Relaxed crystal structures

Pb2ScNbO6 (R3), relaxed in r2SCAN+rVV10:
{"group": "R3", "cell": {"a": 5.744, "c": 14.119}, "sites": [["Pb", "3a", 0, 0, 0.285], ["Pb", "3a", 0, 0, 0.7795], ["Sc", "3a", 0, 0, 0.0169], ["Nb", "3a", 0, 0, 0.5157], ["O", "9b", 0.1332, 0.3545, 0.0875], ["O", "9b", 0.6666, 0.8692, 0.5845]]}

Pb2ZnWO6 (R3), relaxed in r2SCAN+rVV10:
{"group": "R3", "cell": {"a": 5.667, "c": 13.785}, "sites": [["Pb", "3a", 0, 0, 0.285], ["Pb", "3a", 0, 0, 0.7801], ["Zn", "3a", 0, 0, 0.0255], ["W", "3a", 0, 0, 0.5191], ["O", "9b", 0.1304, 0.3591, 0.0955], ["O", "9b", 0.6771, 0.8782, 0.5906]]}

Pb2ZnWO6 (I4mm), relaxed in r2SCAN+rVV10:
{"group": "I4mm", "cell": {"a": 5.499, "c": 8.713}, "sites": [["Pb", "4b", 0, 0.5, 0], ["Zn", "2a", 0, 0, 0.248], ["W", "2a", 0, 0, 0.7106], ["O", "2a", 0, 0, 0.4706], ["O", "2a", 0, 0, 0.9185], ["O", "8c", 0.245, 0.245, 0.6844]]}

Pb2LuNbO6 (R3), relaxed in r2SCAN+rVV10:
{"group": "R3", "cell": {"a": 5.85, "c": 14.316}, "sites": [["Pb", "3a", 0, 0, 0.289], ["Pb", "3a", 0, 0, 0.7812], ["Lu", "3a", 0, 0, 0.0176], ["Nb", "3a", 0, 0, 0.5163], ["O", "9b", 0.1212, 0.3666, 0.0878], ["O", "9b", 0.672, 0.883, 0.5826]]}

Pb2ZnWO6 (Cm), relaxed in r2SCAN+rVV10:
{"group": "Cm", "cell": {"a": 10.281, "b": 5.501, "c": 5.511, "beta": 122.12}, "sites": [["Pb", "2a", 0.312, 0.5, 0.257], ["Pb", "2a", 0.8097, 0.5, 0.7344], ["Zn", "2a", 0.0592, 0, 0.0009], ["W", "2a", 0.5232, 0, 0.4661], ["O", "2a", 0.2814, 0, 0.2512], ["O", "2a", 0.731, 0, 0.6757], ["O", "4b", -0.0026, 0.2561, 0.6923], ["O", "4b", -0.0046, 0.2539, 0.202]]}

Pb3WO6 (R3), relaxed in r2SCAN+rVV10:
{"group": "R3", "cell": {"a": 6.109, "c": 14.232}, "sites": [["Pb", "3a", 0, 0, 0.3025], ["Pb", "3a", 0, 0, 0.794], ["Pb", "3a", 0, 0, 0.0424], ["W", "3a", 0, 0, 0.5281], ["O", "9b", 0.097, 0.4089, 0.0984], ["O", "9b", 0.7085, 0.9336, 0.5905]]}

Pb2ZnMoO6 (Cm), relaxed in r2SCAN+rVV10:
{"group": "Cm", "cell": {"a": 10.372, "b": 5.463, "c": 5.485, "beta": 121.38}, "sites": [["Pb", "2a", 0.334, 0.5, 0.314], ["Pb", "2a", 0.8291, 0.5, 0.7756], ["Zn", "2a", 0.0815, 0, 0.0498], ["Mo", "2a", 0.5457, 0, 0.517], ["O", "2a", 0.2966, 0, 0.3069], ["O", "2a", 0.747, 0, 0.7243], ["O", "4b", 0.0128, 0.2563, 0.7413], ["O", "4b", 0.0139, 0.2534, 0.2557]]}

Pb2CdWO6 (Pmn21), relaxed in r2SCAN+rVV10:
{"group": "Pmn2_1", "cell": {"a": 8.22, "b": 5.928, "c": 5.862}, "sites": [["Pb", "4b", 0.2397, 0.2025, 0.005], ["Cd", "2a", 0, 0.7256, 0.0386], ["W", "2a", 0, 0.2522, 0.544], ["O", "2a", 0, -0.0299, 0.3723], ["O", "2a", 0, 0.0507, 0.8503], ["O", "2a", 0, 0.4854, 0.752], ["O", "2a", 0, 0.4306, 0.2928], ["O", "4b", 0.2303, 0.2011, 0.5823]]}

Pb2ZnWO6 (Pmn21), relaxed in r2SCAN+rVV10:
{"group": "Pmn2_1", "cell": {"a": 7.723, "b": 5.848, "c": 5.831}, "sites": [["Pb", "4b", 0.2436, 0.201, 0], ["Zn", "2a", 0, 0.7329, 0.0111], ["W", "2a", 0, 0.2757, 0.539], ["O", "2a", 0, 0.0088, 0.3475], ["O", "2a", 0, 0.0266, 0.8262], ["O", "2a", 0, 0.4803, 0.7879], ["O", "2a", 0, 0.4844, 0.3123], ["O", "4b", 0.2444, 0.2308, 0.5772]]}
